Relaxed structures: Cu3Sn with Pd on 6 of 30 Cu sites

The cell and atoms relaxed within their starting symmetry. The learned potential PET-MAD chose the sites of any additives.

The crystal (Cu24Pd6Sn10), relaxed in r2SCAN:
{"group": "Pm", "cell": {"a": 5.532, "b": 4.39, "c": 23.925, "beta": 96.21}, "sites": [["Cu", "1a", 0.0212, 0, 0.5664], ["Cu", "1a", 0.0383, 0, 0.059], ["Cu", "1a", 0.1266, 0, 0.2626], ["Cu", "1a", 0.2259, 0, 0.9668], ["Cu", "1a", 0.2296, 0, 0.4647], ["Cu", "1a", 0.3322, 0, 0.6603], ["Cu", "1a", 0.3389, 0, 0.1652], ["Cu", "1a", 0.4385, 0, 0.8644], ["Cu", "1a", 0.5303, 0, 0.5686], ["Cu", "1a", 0.6366, 0, 0.7714], ["Cu", "1a", 0.7571, 0, 0.968], ["Cu", "1a", 0.9262, 0, 0.3668], ["Cu", "1b", 0.1749, 0.5, 0.8348], ["Cu", "1b", 0.2586, 0.5, 0.0312], ["Cu", "1b", 0.4589, 0.5, 0.434], ["Cu", "1b", 0.5578, 0.5, 0.6307], ["Cu", "1b", 0.5655, 0.5, 0.1334], ["Cu", "1b", 0.6657, 0.5, 0.8323], ["Cu", "1b", 0.6714, 0.5, 0.3371], ["Cu", "1b", 0.7573, 0.5, 0.5389], ["Cu", "1b", 0.789, 0.5, 0.0304], ["Cu", "1b", 0.8628, 0.5, 0.7411], ["Cu", "1b", 0.8697, 0.5, 0.2324], ["Cu", "1b", 0.9805, 0.5, 0.9389], ["Pd", "1a", 0.1369, 0, 0.7659], ["Pd", "1a", 0.427, 0, 0.3665], ["Pd", "1a", 0.8386, 0, 0.1655], ["Pd", "1b", 0.0575, 0.5, 0.6353], ["Pd", "1b", 0.3691, 0.5, 0.233], ["Pd", "1b", 0.9598, 0.5, 0.4346], ["Sn", "1a", 0.54, 0, 0.065], ["Sn", "1a", 0.6365, 0, 0.2662], ["Sn", "1a", 0.7228, 0, 0.4678], ["Sn", "1a", 0.8208, 0, 0.6683], ["Sn", "1a", 0.9371, 0, 0.8665], ["Sn", "1b", 0.0719, 0.5, 0.1319], ["Sn", "1b", 0.1596, 0.5, 0.3333], ["Sn", "1b", 0.259, 0.5, 0.5348], ["Sn", "1b", 0.3732, 0.5, 0.7329], ["Sn", "1b", 0.4765, 0.5, 0.9331]]}
